Relaxed structures: Fm-3m Au(111) on Fm-3m KI(100)

10 cells of Au(111) on 3 of KI(100), with [1-21] along [011]; the film is strained by +2.3% and −1.5% in the plane and −0.6% along its normal. The learned potential PET-MAD placed the film on the substrate, for up to three pairs of terminations. DFT then relaxed up to 6 Å on each side of the interface, with the rest of the substrate held and the rest of the film rigid, and the same atoms of each slab alone.

The interface (Au50I18K18), relaxed in r2SCAN+rVV10:
86
Lattice="4.9589 0 0 0 14.8766 0 0 0 43.2" pbc="T T F"
I 0.001 0.001 6.508
K 2.482 2.482 6.543
I 0.001 4.96 6.508
K 2.482 7.44 6.543
I 0.001 9.918 6.508
K 2.482 12.399 6.543
K 0.012 0.009 10.015
I 2.476 2.48 10.031
K 0.012 4.968 10.015
I 2.476 7.439 10.031
K 0.012 9.927 10.015
I 2.476 12.398 10.031
I 0 0 13.528
K 2.479 2.479 13.528
I 0 4.959 13.528
K 2.479 7.438 13.528
I 0 9.918 13.528
K 2.479 12.397 13.528
K 0 0 17.035
I 2.479 2.479 17.035
K 0 4.959 17.035
I 2.479 7.438 17.035
K 0 9.918 17.035
I 2.479 12.397 17.035
I 4.948 0.005 20.528
K 2.469 2.485 20.517
I 4.95 4.968 20.541
K 2.474 7.445 20.533
K 2.471 12.405 20.525
I 4.952 9.925 20.561
K 4.921 0.032 24.016
I 2.444 2.479 23.999
K 4.92 4.939 24.04
I 2.465 7.436 24.037
I 2.459 12.443 24.024
K 4.934 9.95 24.078
Au 2.889 1.181 27.139
Au 2.89 7.14 27.104
Au 2.886 13.111 27.111
Au 0.398 2.687 27.175
Au 2.891 4.183 27.161
Au 0.41 5.642 27.228
Au 0.404 8.652 27.213
Au 2.888 10.119 27.182
Au 0.399 11.596 27.196
Au 0.407 14.593 27.231
Au 2.105 2.677 29.545
Au 2.115 5.666 29.547
Au 4.571 7.147 29.549
Au 2.11 8.618 29.55
Au 2.106 11.62 29.548
Au 2.117 14.578 29.543
Au 4.578 1.206 29.561
Au 4.581 4.156 29.567
Au 4.581 10.124 29.574
Au 4.573 13.088 29.552
Au 1.301 1.191 31.894
Au 3.78 2.679 31.894
Au 1.301 4.166 31.894
Au 3.78 5.654 31.894
Au 1.301 7.142 31.894
Au 3.78 8.629 31.894
Au 1.301 10.117 31.894
Au 3.78 11.605 31.894
Au 1.301 13.092 31.894
Au 3.78 14.58 31.894
Au 2.967 1.187 34.248
Au 0.487 2.674 34.248
Au 2.967 4.162 34.248
Au 0.487 5.649 34.248
Au 2.967 7.137 34.248
Au 0.487 8.625 34.248
Au 2.967 10.112 34.248
Au 0.487 11.6 34.248
Au 2.967 13.088 34.248
Au 0.487 14.575 34.248
Au 4.631 1.187 36.658
Au 2.151 2.675 36.658
Au 4.631 4.162 36.658
Au 2.151 5.65 36.658
Au 4.631 7.138 36.658
Au 2.151 8.625 36.658
Au 4.631 10.113 36.658
Au 2.151 11.601 36.658
Au 4.631 13.088 36.658
Au 2.151 14.576 36.658

The strained slab of Fm-3m Au(111) alone (Au50), relaxed in r2SCAN+rVV10:
50
Lattice="4.9589 0 0 0 14.8766 0 0 0 23.04" pbc="T T F"
Au 2.886 1.196 6.81
Au 0.407 2.683 6.809
Au 2.887 4.169 6.809
Au 0.408 5.655 6.81
Au 2.888 7.145 6.812
Au 0.408 8.633 6.813
Au 2.887 10.121 6.813
Au 0.407 11.608 6.813
Au 2.886 13.097 6.813
Au 0.406 14.585 6.812
Au 4.58 1.192 9.189
Au 2.1 2.679 9.188
Au 4.58 4.165 9.189
Au 2.101 5.652 9.188
Au 4.581 7.139 9.189
Au 2.101 8.627 9.189
Au 4.579 10.115 9.19
Au 2.1 11.604 9.19
Au 4.58 13.092 9.189
Au 2.101 14.581 9.189
Au 1.304 1.188 11.528
Au 3.784 2.675 11.528
Au 1.304 4.163 11.528
Au 3.784 5.651 11.528
Au 1.304 7.138 11.528
Au 3.784 8.626 11.528
Au 1.304 10.114 11.528
Au 3.784 11.601 11.528
Au 1.304 13.089 11.528
Au 3.784 14.577 11.528
Au 2.97 1.183 13.883
Au 0.491 2.671 13.883
Au 2.97 4.158 13.883
Au 0.491 5.646 13.883
Au 2.97 7.134 13.883
Au 0.491 8.621 13.883
Au 2.97 10.109 13.883
Au 0.491 11.597 13.883
Au 2.97 13.084 13.883
Au 0.491 14.572 13.883
Au 4.634 1.184 16.292
Au 2.155 2.671 16.292
Au 4.634 4.159 16.292
Au 2.155 5.647 16.292
Au 4.634 7.134 16.292
Au 2.155 8.622 16.292
Au 4.634 10.11 16.292
Au 2.155 11.597 16.292
Au 4.634 13.085 16.292
Au 2.155 14.573 16.292
